Relaxed structures from a DFT study of these cases:
- H2 adsorbed on methylated amorphous SiO2 (a model of SiOCH), with 2.8 Si-CH3 and 1.4 OH per nm², carrying the product of O-H* + Ru(cymene)(chd) → O-Ru(cymene)(chd·H)*
- the reaction Ru(cymene)(chd·H)* + H2 → RuH(cymene)* + chd·H2 on methylated amorphous SiO2 (a model of SiOCH), with 2.8 Si-CH3 and 1.4 OH per nm², carrying the product of O-H* + Ru(cymene)(chd) → O-Ru(cymene)(chd·H)*
- the reaction Ru(cymene)(chd·H)* + H2 → RuH(cymene)(chd·H)* + H* (with that H on an atom that held the fragment) on methylated amorphous SiO2 (a model of SiOCH), with 2.8 Si-CH3 and 1.4 OH per nm², carrying the product of O-H* + Ru(cymene)(chd) → O-Ru(cymene)(chd·H)*
- the reaction Ru(cymene)(chd·H)* + H2 → Ru(chd·H)(H2)* + cymene (with further changes of bonds) on methylated amorphous SiO2 (a model of SiOCH), with 2.8 Si-CH3 and 1.4 OH per nm², carrying the product of O-H* + Ru(cymene)(chd) → O-Ru(cymene)(chd·H)*

They can include metastable forms and reference structures, such as a clean host or a free molecule. Learned potentials proposed many of the starting structures, and made any amorphous part.

A slab (C20H44O56RuSi29), relaxed in r2SCAN+rVV10 with the first 34 atoms held:
150
Lattice="12.0481 0 0 -0.1842 12.0409 0 0 0 30" pbc="T T F"
H 6.495 8.504 6
H 1.397 2.37 6.221
H 5.891 4.253 6.189
H 11.44 11.547 6.236
O 0.269 11.59 6.618
O 0.771 2.226 6.933
O 8.161 3.645 7.092
H 10.634 4.226 7.212
Si 6.606 3.958 7.436
Si 6.571 8.685 7.449
Si 0.771 0.764 7.654
O 7.192 10.182 7.744
H 2.94 4.14 7.884
Si 9.444 3.98 8.027
O 5.941 2.668 8.148
O 7.549 7.546 8.092
O 5.076 8.57 8.086
O 2.237 0.405 8.21
O 6.488 5.182 8.481
O 9.145 0.083 8.704
O 11.695 0.874 8.784
O 9.067 5.368 8.81
O 3.884 10.753 8.875
O 9.703 2.679 8.951
Si 7.654 6.183 8.968
Si 7.948 10.878 9
Si 3.326 0.06 9.346
Si 10.2 1.178 9.301
Si 4.285 9.267 9.312
O 8.806 9.659 9.647
O 2.968 8.441 9.835
O 6.863 11.426 10.101
O 5.329 9.28 10.562
O 2.308 11.819 10.685
Si 3.027 4.292 9.327
O 3.073 5.892 9.423
O 4.475 1.156 9.657
Si 5.371 2.503 9.668
O 4.383 3.728 9.998
O 1.801 3.635 10.161
O 7.307 6.456 10.515
Si 2.873 7.007 10.538
O 6.541 2.595 10.794
O 10.325 1.09 10.909
O 1.408 6.764 11.189
Si 9.165 9.488 11.229
O 11.72 3.24 11.544
O 10.607 10.096 11.549
O 4.135 7.017 11.569
Si 1.282 3.316 11.666
O 9.013 7.964 11.735
Si 7.066 11.48 11.713
O 9.027 3.148 11.81
Si 4.977 8.379 11.908
Si 10.442 2.335 11.958
Si 7.59 2.413 12.024
Si 7.682 7.061 11.953
Si 1.985 0.302 12.121
O 7.933 0.835 12.096
O 8.093 10.313 12.104
O 1.986 1.941 12.211
O 0.28 11.894 12.335
O 6.406 7.921 12.519
O 1.631 4.591 12.649
Si 1.113 6.141 12.652
O 5.802 11.306 12.71
Si 11.372 10.705 12.837
O 4 9.216 12.883
O 8.003 5.906 13.021
O 11.619 6.233 13.166
O 2.706 11.568 13.221
O 0.242 9.446 13.298
O 10.739 1.861 13.462
O 7.027 2.77 13.499
O 1.873 7.194 13.649
Si 3.343 10.26 13.935
O 10.389 11.331 13.977
Si 1.102 8.501 14.277
Si 5.925 11.269 14.368
H 7.044 9.137 14.471
Si 8.418 5.789 14.584
Si 10.363 0.811 14.656
H 8.23 10.411 14.69
O 8.98 4.262 14.781
Si 11.254 6.499 14.755
O 6.236 0.727 14.92
Si 7.339 1.926 14.887
O 9.67 6.801 14.908
O 2.262 9.458 14.865
C 7.219 10.102 14.948
O 4.495 10.742 14.938
O 8.774 1.144 14.952
H 1.35 0.936 15.153
H 11.644 4.118 15.209
H 6.085 5.755 15.327
O 0.015 7.837 15.29
H 3.072 0.731 15.454
H 9.53 4.081 15.547
H 6.828 7.329 15.599
H 2.244 3.126 15.651
C 11.847 5.06 15.724
C 6.997 6.253 15.658
H 0.883 5.13 15.843
C 2.121 0.99 15.925
O 11.235 1.008 15.959
H 7.128 9.975 16.029
H 6.095 3.613 16.099
C 6.876 2.907 16.385
H 10.793 9.293 16.435
C 2.208 2.41 16.476
H 9.009 11.001 16.551
H 11.421 5.017 16.727
H 7.17 5.997 16.705
H 0.139 2.828 16.825
H 7.678 3.464 16.861
H 2.135 11.053 16.908
H 3.148 2.507 17.034
C 1.678 12.031 17.03
H 6.438 2.227 17.117
H 1.061 8.778 17.264
C 10.7 9.924 17.308
C 1.046 2.725 17.412
H 10.163 2.781 17.392
C 9.666 10.868 17.4
H 8.344 1.063 17.563
Ru 11.599 11.943 17.7
H 9.87 3.362 17.763
H 1.213 3.68 17.926
H 11.249 7.254 17.914
C 0.696 8.793 18.292
C 1.676 0.474 18.351
C 0.878 1.643 18.447
H 0.771 6.629 18.439
C 11.669 9.854 18.356
C 9.494 11.743 18.506
C 8.523 0.645 18.551
C 0.046 7.434 18.579
H 7.612 0.124 18.861
H 2.391 9.958 19.023
H 2.616 8.215 19.058
H 8.7 1.465 19.247
C 1.888 9.011 19.216
H 1.801 11.96 19.228
H 0.58 1.961 19.443
C 11.492 10.697 19.489
C 10.45 11.655 19.544
H 11.732 7.394 19.61
H 1.597 8.978 20.269
H 0.178 10.679 20.285
H 10.573 0.293 20.388

A slab (C20H42O56RuSi29), relaxed in r2SCAN+rVV10 with the first 34 atoms held:
148
Lattice="12.0481 0 0 -0.1842 12.0409 0 0 0 30" pbc="T T F"
H 6.495 8.504 6
H 1.397 2.37 6.221
H 5.891 4.253 6.189
H 11.44 11.547 6.236
O 0.269 11.59 6.618
O 0.771 2.226 6.933
O 8.161 3.645 7.092
H 10.634 4.226 7.212
Si 6.606 3.958 7.436
Si 6.571 8.685 7.449
Si 0.771 0.764 7.654
O 7.192 10.182 7.744
H 2.94 4.14 7.884
Si 9.444 3.98 8.027
O 5.941 2.668 8.148
O 7.549 7.546 8.092
O 5.076 8.57 8.086
O 2.237 0.405 8.21
O 6.488 5.182 8.481
O 9.145 0.083 8.704
O 11.695 0.874 8.784
O 9.067 5.368 8.81
O 3.884 10.753 8.875
O 9.703 2.679 8.951
Si 7.654 6.183 8.968
Si 7.948 10.878 9
Si 3.326 0.06 9.346
Si 10.2 1.178 9.301
Si 4.285 9.267 9.312
O 8.806 9.659 9.647
O 2.968 8.441 9.835
O 6.863 11.426 10.101
O 5.329 9.28 10.562
O 2.308 11.819 10.685
Si 3.02 4.291 9.333
O 3.036 5.889 9.451
O 4.48 1.159 9.664
Si 5.377 2.509 9.674
O 4.386 3.734 9.997
O 1.802 3.615 10.168
O 7.291 6.475 10.505
Si 2.859 7.015 10.563
O 6.56 2.628 10.802
O 10.322 1.076 10.909
Si 9.188 9.487 11.219
O 1.412 6.776 11.257
O 10.649 10.066 11.496
O 11.74 3.205 11.582
O 4.139 7.023 11.574
Si 1.305 3.305 11.682
O 9.018 7.965 11.72
Si 7.077 11.465 11.714
O 9.07 3.122 11.931
Si 7.669 7.091 11.938
Si 4.972 8.39 11.91
Si 10.488 2.27 11.999
Si 7.593 2.401 12.041
Si 2.003 0.301 12.126
O 7.932 0.833 12.062
O 8.134 10.326 12.102
O 2.015 1.935 12.224
O 0.298 11.884 12.319
O 6.408 7.961 12.516
O 1.662 4.576 12.661
Si 1.134 6.122 12.717
O 5.834 11.291 12.736
Si 11.424 10.653 12.788
O 3.989 9.227 12.876
O 7.962 5.931 12.997
O 0.334 9.407 13.193
O 2.732 11.585 13.227
O 11.65 6.168 13.265
O 10.798 1.776 13.494
O 7.049 2.745 13.53
O 1.897 7.166 13.72
H 9.211 3.894 13.806
Si 3.352 10.268 13.94
O 10.429 11.231 13.934
Si 1.123 8.506 14.273
Si 5.942 11.256 14.398
Si 8.442 5.8 14.545
H 7.065 9.122 14.538
Si 10.374 0.685 14.656
O 9.115 4.318 14.671
H 8.247 10.408 14.722
O 8.77 1.013 14.816
Si 11.223 6.553 14.822
Si 7.383 1.86 14.898
O 9.636 6.883 14.856
O 2.265 9.48 14.866
O 4.508 10.725 14.949
O 6.224 0.72 14.956
C 7.24 10.098 14.991
H 1.195 0.921 15.071
H 2.934 0.946 15.318
O -0.016 7.925 15.268
H 6.149 5.61 15.39
H 1.769 3.208 15.543
H 11.446 4.26 15.624
C 7.051 6.142 15.696
H 6.831 7.211 15.678
C 1.972 1.08 15.822
O 11.141 0.802 16.02
C 11.743 5.243 15.983
H 0.78 5.261 16.104
H 7.161 9.996 16.075
H 6.405 3.586 16.325
C 1.898 2.504 16.369
C 7.18 2.83 16.448
H 9.577 10.044 16.523
H 7.291 5.867 16.723
H 2.862 2.734 16.84
H 8.1 3.316 16.763
H 2.247 11.169 16.76
C 1.888 0.052 16.925
H 8.385 0.121 16.919
H 11.871 2.722 16.94
H 11.296 5.389 16.969
H 11.618 8.814 17.088
H 6.845 2.147 17.23
H 2.159 9.143 17.331
C 0.802 2.689 17.417
C 10.085 10.266 17.453
H 1.328 7.666 17.817
C 11.263 9.58 17.759
Ru 11.699 11.814 17.75
H 0.941 3.643 17.937
C 8.264 11.963 17.986
C 1.938 8.497 18.179
C 1.75 0.5 18.263
H 7.411 11.334 18.263
C 9.546 11.28 18.318
C 0.843 1.581 18.434
H 8.363 0.868 18.52
H 2.878 8.077 18.541
C -0.013 9.981 18.883
H 1.991 12.005 19.104
C 1.237 9.244 19.307
H 0.579 1.848 19.455
C 10.261 11.622 19.471
H 1.933 9.984 19.72
C 11.52 11.018 19.722
H 10.072 0.362 20.123
H 0.157 7.527 20.074
C 0.866 8.274 20.437
H 0.065 11.35 20.569
H 1.755 7.751 20.795
H 0.407 8.792 21.281

A slab (C20H44O56RuSi29), relaxed in r2SCAN+rVV10 with the first 34 atoms held:
150
Lattice="12.0481 0 0 -0.1842 12.0409 0 0 0 30" pbc="T T F"
H 6.495 8.504 6
H 1.397 2.37 6.221
H 5.891 4.253 6.189
H 11.44 11.547 6.236
O 0.269 11.59 6.618
O 0.771 2.226 6.933
O 8.161 3.645 7.092
H 10.634 4.226 7.212
Si 6.606 3.958 7.436
Si 6.571 8.685 7.449
Si 0.771 0.764 7.654
O 7.192 10.182 7.744
H 2.94 4.14 7.884
Si 9.444 3.98 8.027
O 5.941 2.668 8.148
O 7.549 7.546 8.092
O 5.076 8.57 8.086
O 2.237 0.405 8.21
O 6.488 5.182 8.481
O 9.145 0.083 8.704
O 11.695 0.874 8.784
O 9.067 5.368 8.81
O 3.884 10.753 8.875
O 9.703 2.679 8.951
Si 7.654 6.183 8.968
Si 7.948 10.878 9
Si 3.326 0.06 9.346
Si 10.2 1.178 9.301
Si 4.285 9.267 9.312
O 8.806 9.659 9.647
O 2.968 8.441 9.835
O 6.863 11.426 10.101
O 5.329 9.28 10.562
O 2.308 11.819 10.685
Si 3.021 4.291 9.333
O 3.037 5.889 9.448
O 4.479 1.159 9.664
Si 5.377 2.509 9.673
O 4.386 3.734 9.997
O 1.803 3.614 10.167
O 7.292 6.474 10.505
Si 2.859 7.014 10.561
O 6.56 2.626 10.8
O 10.321 1.077 10.91
Si 9.185 9.488 11.221
O 1.411 6.775 11.252
O 10.643 10.072 11.506
O 11.739 3.207 11.577
O 4.138 7.021 11.573
Si 1.304 3.304 11.681
O 9.018 7.965 11.72
Si 7.075 11.466 11.714
O 9.067 3.123 11.929
Si 7.67 7.09 11.937
Si 4.972 8.388 11.909
Si 10.486 2.274 11.996
Si 7.592 2.401 12.04
Si 2.001 0.299 12.126
O 7.932 0.833 12.064
O 8.128 10.324 12.103
O 2.013 1.934 12.223
O 0.297 11.883 12.322
O 6.408 7.958 12.516
O 1.661 4.576 12.659
Si 1.132 6.122 12.713
O 5.83 11.293 12.734
Si 11.419 10.658 12.798
O 3.989 9.223 12.876
O 7.965 5.93 12.997
O 0.321 9.408 13.209
O 2.73 11.579 13.226
O 11.648 6.17 13.26
O 10.797 1.785 13.493
O 7.044 2.748 13.527
O 1.896 7.167 13.713
H 9.208 3.891 13.807
Si 3.351 10.264 13.939
O 10.429 11.244 13.947
Si 1.12 8.501 14.276
Si 5.94 11.257 14.396
Si 8.441 5.799 14.546
H 7.075 9.128 14.523
Si 10.373 0.702 14.661
O 9.111 4.315 14.672
H 8.247 10.42 14.726
O 8.769 1.028 14.821
Si 11.225 6.542 14.82
Si 7.375 1.867 14.898
O 9.639 6.877 14.859
O 2.266 9.474 14.866
O 4.507 10.724 14.948
O 6.223 0.72 14.954
C 7.24 10.101 14.986
H 1.194 0.963 15.063
H 2.937 0.936 15.285
O -0.011 7.91 15.275
H 6.148 5.607 15.387
H 1.85 3.227 15.558
H 11.458 4.238 15.584
C 7.048 6.144 15.692
H 6.824 7.212 15.667
C 1.986 1.09 15.804
O 11.14 0.835 16.025
C 11.745 5.216 15.964
H 0.78 5.241 16.094
H 7.156 9.988 16.069
H 6.357 3.568 16.322
C 1.958 2.506 16.372
C 7.157 2.838 16.445
H 9.598 10.05 16.504
H 8.064 3.354 16.75
H 7.285 5.875 16.722
H 2.232 11.16 16.717
H 2.926 2.698 16.85
C 1.891 0.05 16.897
H 8.385 0.132 16.916
H 11.936 2.745 16.929
H 11.288 5.338 16.949
H 11.641 8.828 17.082
H 6.85 2.151 17.234
C 0.861 2.698 17.416
H 2.207 9.188 17.361
C 10.101 10.276 17.437
C 11.281 9.594 17.749
Ru 11.708 11.829 17.739
H 1.364 7.704 17.8
H 1.003 3.647 17.944
C 8.253 11.938 17.976
C 1.773 0.487 18.24
C 1.966 8.528 18.192
H 7.418 11.271 18.214
C 9.549 11.279 18.306
C 0.883 1.581 18.425
H 8.312 0.817 18.544
H 10.196 2.644 18.514
H 2.896 8.101 18.57
H 9.827 3.161 18.905
C -0.006 9.996 18.88
H 2.012 11.978 19.073
C 1.237 9.255 19.317
H 0.631 1.845 19.45
C 10.257 11.628 19.459
C 11.522 11.037 19.711
H 1.922 9.986 19.76
H 0.134 7.528 20.029
H 10.058 0.362 20.112
C 0.841 8.264 20.42
H 0.063 11.372 20.56
H 1.72 7.727 20.783
H 0.369 8.768 21.265

A slab (C20H44O56RuSi29), relaxed in r2SCAN+rVV10 with the first 34 atoms held:
150
Lattice="12.0481 0 0 -0.1842 12.0409 0 0 0 30" pbc="T T F"
H 6.495 8.504 6
H 1.397 2.37 6.221
H 5.891 4.253 6.189
H 11.44 11.547 6.236
O 0.269 11.59 6.618
O 0.771 2.226 6.933
O 8.161 3.645 7.092
H 10.634 4.226 7.212
Si 6.606 3.958 7.436
Si 6.571 8.685 7.449
Si 0.771 0.764 7.654
O 7.192 10.182 7.744
H 2.94 4.14 7.884
Si 9.444 3.98 8.027
O 5.941 2.668 8.148
O 7.549 7.546 8.092
O 5.076 8.57 8.086
O 2.237 0.405 8.21
O 6.488 5.182 8.481
O 9.145 0.083 8.704
O 11.695 0.874 8.784
O 9.067 5.368 8.81
O 3.884 10.753 8.875
O 9.703 2.679 8.951
Si 7.654 6.183 8.968
Si 7.948 10.878 9
Si 3.326 0.06 9.346
Si 10.2 1.178 9.301
Si 4.285 9.267 9.312
O 8.806 9.659 9.647
O 2.968 8.441 9.835
O 6.863 11.426 10.101
O 5.329 9.28 10.562
O 2.308 11.819 10.685
Si 3.021 4.293 9.329
O 3.051 5.892 9.433
O 4.474 1.158 9.659
Si 5.37 2.508 9.667
O 4.381 3.733 9.996
O 1.799 3.629 10.165
O 7.303 6.463 10.511
Si 2.867 7.011 10.548
O 6.547 2.611 10.786
O 10.325 1.088 10.911
O 1.41 6.773 11.222
Si 9.17 9.49 11.228
O 10.618 10.089 11.539
O 11.724 3.235 11.554
O 4.139 7.016 11.568
Si 1.285 3.312 11.672
O 9.014 7.967 11.733
Si 7.068 11.481 11.712
O 9.037 3.141 11.828
Si 7.682 7.065 11.948
Si 4.981 8.378 11.907
Si 10.451 2.324 11.971
Si 7.589 2.423 12.02
Si 1.99 0.301 12.122
O 7.919 0.844 12.09
O 8.107 10.325 12.104
O 1.992 1.938 12.215
O 0.288 11.887 12.335
O 6.411 7.928 12.52
O 1.639 4.585 12.658
Si 1.12 6.134 12.682
O 5.809 11.296 12.715
Si 11.383 10.692 12.829
O 4.001 9.212 12.881
O 8.001 5.902 13.005
O 11.63 6.211 13.212
O 2.719 11.568 13.218
O 0.259 9.433 13.28
O 10.771 1.84 13.471
O 7.01 2.79 13.489
O 1.877 7.183 13.684
Si 3.352 10.259 13.931
O 10.399 11.312 13.97
Si 1.106 8.504 14.285
Si 5.93 11.277 14.373
H 7.111 9.17 14.492
Si 8.42 5.787 14.566
Si 10.352 0.787 14.654
O 9.017 4.271 14.746
H 8.246 10.489 14.722
Si 11.234 6.525 14.785
O 6.216 0.745 14.909
O 8.757 1.138 14.872
Si 7.331 1.933 14.865
O 9.647 6.83 14.892
O 2.269 9.464 14.861
O 4.503 10.737 14.939
H 1.206 1.079 15.034
C 7.245 10.141 14.969
H 2.949 0.94 15.213
H 11.644 4.166 15.344
H 6.109 5.625 15.344
O 0.004 7.866 15.299
H 9.561 4.082 15.514
H 6.734 7.263 15.515
H 2.032 3.281 15.584
C 6.983 6.208 15.636
C 2.022 1.132 15.759
C 11.787 5.129 15.839
O 11.143 0.956 16.009
H 0.808 5.226 16.038
H 7.153 10.015 16.049
H 6.018 3.456 16.214
C 2.09 2.526 16.373
C 6.926 2.878 16.399
H 9.577 10.146 16.465
H 2.185 11.161 16.611
H 7.183 6.028 16.694
C 1.889 0.066 16.823
H 7.691 3.553 16.768
H 11.284 5.108 16.809
H 8.356 0.241 16.904
H 3.067 2.639 16.859
H 0.036 2.829 16.924
H 11.611 8.904 17.047
H 6.689 2.155 17.181
C 1 2.741 17.418
H 2.259 9.284 17.408
C 10.084 10.37 17.396
H 10.04 2.539 17.553
H 1.353 7.809 17.736
C 11.258 9.678 17.712
Ru 11.715 11.902 17.697
H 9.747 3.073 17.988
H 1.171 3.675 17.965
C 8.224 12.009 17.955
C 1.81 0.473 18.18
C 1.953 8.598 18.196
H 7.406 11.311 18.159
C 9.531 11.367 18.271
C 0.973 1.601 18.402
H 8.253 0.862 18.557
H 2.85 8.129 18.605
C -0.034 10.066 18.85
H 2.043 11.929 18.992
C 1.184 9.299 19.309
H 0.745 1.854 19.435
C 10.244 11.721 19.418
C 11.507 11.123 19.669
H 1.856 10.01 19.804
H 0.05 7.553 19.921
H 10.047 0.454 20.073
C 0.732 8.282 20.366
H 0.05 11.454 20.517
H 1.593 7.74 20.763
H 0.215 8.766 21.196

A slab (C10H30O56RuSi29), relaxed in r2SCAN+rVV10 with the first 34 atoms held:
126
Lattice="12.0481 0 0 -0.1842 12.0409 0 0 0 30" pbc="T T F"
H 6.495 8.504 6
H 1.397 2.37 6.221
H 5.891 4.253 6.189
H 11.44 11.547 6.236
O 0.269 11.59 6.618
O 0.771 2.226 6.933
O 8.161 3.645 7.092
H 10.634 4.226 7.212
Si 6.606 3.958 7.436
Si 6.571 8.685 7.449
Si 0.771 0.764 7.654
O 7.192 10.182 7.744
H 2.94 4.14 7.884
Si 9.444 3.98 8.027
O 5.941 2.668 8.148
O 7.549 7.546 8.092
O 5.076 8.57 8.086
O 2.237 0.405 8.21
O 6.488 5.182 8.481
O 9.145 0.083 8.704
O 11.695 0.874 8.784
O 9.067 5.368 8.81
O 3.884 10.753 8.875
O 9.703 2.679 8.951
Si 7.654 6.183 8.968
Si 7.948 10.878 9
Si 3.326 0.06 9.346
Si 10.2 1.178 9.301
Si 4.285 9.267 9.312
O 8.806 9.659 9.647
O 2.968 8.441 9.835
O 6.863 11.426 10.101
O 5.329 9.28 10.562
O 2.308 11.819 10.685
Si 3.016 4.298 9.332
O 3.013 5.893 9.466
O 4.473 1.164 9.664
Si 5.37 2.515 9.672
O 4.385 3.745 9.99
O 1.805 3.606 10.163
O 7.301 6.468 10.513
Si 2.851 7.022 10.579
O 6.539 2.632 10.812
O 10.323 1.083 10.905
Si 9.201 9.483 11.213
O 1.411 6.79 11.292
O 11.728 3.245 11.548
O 10.678 10.032 11.475
O 4.137 7.03 11.582
Si 1.295 3.315 11.675
O 9.02 7.967 11.719
Si 7.091 11.467 11.715
O 9.048 3.148 11.884
Si 7.675 7.092 11.947
Si 4.972 8.397 11.915
Si 10.471 2.313 11.95
Si 7.582 2.414 12.041
Si 2 0.295 12.125
O 7.928 0.847 12.06
O 8.167 10.345 12.096
O 1.979 1.932 12.223
O 0.308 11.849 12.328
O 6.41 7.964 12.518
O 1.669 4.576 12.662
O 5.859 11.271 12.746
Si 1.147 6.127 12.754
Si 11.421 10.623 12.784
O 3.979 9.24 12.87
O 7.993 5.953 13.022
O 2.733 11.609 13.25
O 11.681 6.151 13.346
O 0.291 9.378 13.264
O 10.773 1.813 13.439
O 7.07 2.761 13.542
O 1.917 7.175 13.75
H 9.234 3.883 13.771
Si 3.358 10.278 13.947
O 10.387 11.24 13.872
Si 1.124 8.495 14.333
Si 5.962 11.257 14.411
Si 10.356 0.696 14.558
O 9.172 4.297 14.643
Si 8.486 5.778 14.564
H 7.061 9.125 14.703
H 8.272 10.4 14.727
O 8.776 1.006 14.816
H 1.871 1.349 14.785
O 6.216 0.738 14.937
Si 7.394 1.857 14.905
Si 11.27 6.522 14.916
O 9.679 6.839 14.934
O 2.265 9.503 14.881
O 4.524 10.722 14.948
C 7.268 10.138 15.051
H 6.217 5.452 15.415
O 0.034 7.891 15.366
H 2.459 3.618 15.536
H 3.93 2.676 15.633
H 11.492 4.2 15.68
C 7.078 6.053 15.712
H 6.784 7.104 15.674
C 2.165 1.528 15.811
O 11.206 0.788 15.874
C 2.932 2.794 16.074
C 11.8 5.177 16.053
H 7.237 10.141 16.143
H 0.839 5.193 16.155
H 1.927 11.443 16.317
C 7.25 2.77 16.494
H 6.351 3.386 16.527
C 2.273 0.418 16.66
H 8.116 3.392 16.701
H 7.333 5.815 16.745
H 11.373 5.313 17.049
H 0.59 2.903 17.133
Ru 0.489 1.375 17.253
H 7.162 2.015 17.28
C 3.023 3.092 17.581
H 2.646 4.095 17.795
H 4.066 3.078 17.919
C 2.305 0.707 18.076
H 11.055 1.557 18.171
C 2.24 2.083 18.395
H 11.718 1.792 18.689
H 2.083 11.953 18.811
H 2.099 2.338 19.44

A molecule (C10H14), relaxed in r2SCAN+rVV10:
24
C10H14
C 0.939 -2.706 0.41
C 1.458 -1.386 -0.166
C 2.683 -0.9 0.611
C 0.372 -0.335 -0.206
C -0.23 0.131 0.965
C -1.228 1.092 0.922
C -1.665 1.627 -0.291
C -2.733 2.681 -0.324
C -1.067 1.161 -1.458
C -0.066 0.197 -1.415
H 0.629 -2.58 1.45
H 1.719 -3.47 0.385
H 0.079 -3.071 -0.153
H 1.766 -1.569 -1.201
H 3.071 0.03 0.194
H 2.433 -0.719 1.659
H 3.478 -1.648 0.584
H 0.083 -0.263 1.925
H -1.68 1.435 1.848
H -3.105 2.837 -1.336
H -2.351 3.639 0.04
H -3.578 2.411 0.312
H -1.39 1.556 -2.415
H 0.382 -0.149 -2.34

A slab (C10H30O56RuSi29), relaxed in r2SCAN+rVV10 with the first 34 atoms held:
126
Lattice="12.0481 0 0 -0.1842 12.0409 0 0 0 30" pbc="T T F"
H 6.495 8.504 6
H 1.397 2.37 6.221
H 5.891 4.253 6.189
H 11.44 11.547 6.236
O 0.269 11.59 6.618
O 0.771 2.226 6.933
O 8.161 3.645 7.092
H 10.634 4.226 7.212
Si 6.606 3.958 7.436
Si 6.571 8.685 7.449
Si 0.771 0.764 7.654
O 7.192 10.182 7.744
H 2.94 4.14 7.884
Si 9.444 3.98 8.027
O 5.941 2.668 8.148
O 7.549 7.546 8.092
O 5.076 8.57 8.086
O 2.237 0.405 8.21
O 6.488 5.182 8.481
O 9.145 0.083 8.704
O 11.695 0.874 8.784
O 9.067 5.368 8.81
O 3.884 10.753 8.875
O 9.703 2.679 8.951
Si 7.654 6.183 8.968
Si 7.948 10.878 9
Si 3.326 0.06 9.346
Si 10.2 1.178 9.301
Si 4.285 9.267 9.312
O 8.806 9.659 9.647
O 2.968 8.441 9.835
O 6.863 11.426 10.101
O 5.329 9.28 10.562
O 2.308 11.819 10.685
Si 3.016 4.298 9.332
O 3.013 5.894 9.466
O 4.473 1.164 9.664
Si 5.37 2.515 9.672
O 4.384 3.745 9.99
O 1.805 3.607 10.163
O 7.301 6.468 10.513
Si 2.851 7.022 10.579
O 6.539 2.633 10.811
O 10.323 1.083 10.905
Si 9.201 9.484 11.213
O 1.411 6.79 11.291
O 11.728 3.245 11.548
O 10.678 10.033 11.476
O 4.137 7.029 11.582
Si 1.295 3.315 11.675
O 9.021 7.967 11.719
Si 7.091 11.468 11.715
O 9.048 3.149 11.883
Si 7.675 7.093 11.947
Si 4.973 8.397 11.915
Si 10.47 2.314 11.95
Si 7.582 2.414 12.041
Si 2 0.295 12.126
O 7.927 0.848 12.06
O 8.167 10.345 12.096
O 1.979 1.932 12.223
O 0.308 11.85 12.329
O 6.41 7.964 12.519
O 1.669 4.576 12.662
O 5.859 11.272 12.746
Si 1.147 6.128 12.754
Si 11.42 10.625 12.784
O 3.979 9.24 12.87
O 7.994 5.953 13.021
O 2.733 11.609 13.25
O 11.681 6.152 13.346
O 0.29 9.379 13.266
O 10.772 1.814 13.439
O 7.069 2.762 13.541
O 1.917 7.175 13.749
H 9.234 3.883 13.772
Si 3.358 10.278 13.948
O 10.385 11.242 13.872
Si 1.124 8.496 14.333
Si 5.962 11.258 14.411
Si 10.354 0.697 14.558
O 9.172 4.297 14.643
Si 8.486 5.778 14.563
H 7.063 9.127 14.705
H 8.273 10.404 14.724
O 8.774 1.007 14.816
H 1.866 1.361 14.78
O 6.214 0.74 14.936
Si 7.392 1.859 14.904
Si 11.27 6.522 14.916
O 9.679 6.839 14.935
O 2.265 9.503 14.881
O 4.524 10.722 14.948
C 7.27 10.141 15.051
H 6.213 5.455 15.406
O 0.034 7.891 15.366
H 2.459 3.627 15.539
H 3.928 2.682 15.631
H 11.492 4.2 15.681
C 7.074 6.054 15.707
H 6.781 7.105 15.669
C 2.162 1.536 15.807
O 11.204 0.788 15.874
C 2.931 2.8 16.074
C 11.8 5.177 16.052
H 7.241 10.146 16.143
H 0.84 5.194 16.153
H 1.926 11.449 16.303
C 7.247 2.772 16.493
H 6.348 3.388 16.525
C 2.271 0.423 16.651
H 8.113 3.395 16.7
H 7.324 5.815 16.741
H 11.376 5.314 17.05
H 0.589 2.903 17.142
Ru 0.488 1.375 17.251
H 7.158 2.018 17.279
C 3.025 3.091 17.582
H 2.649 4.094 17.8
H 4.068 3.074 17.918
C 2.305 0.704 18.068
H 11.056 1.547 18.174
C 2.242 2.079 18.393
H 11.72 1.778 18.693
H 2.085 11.947 18.8
H 2.103 2.33 19.44
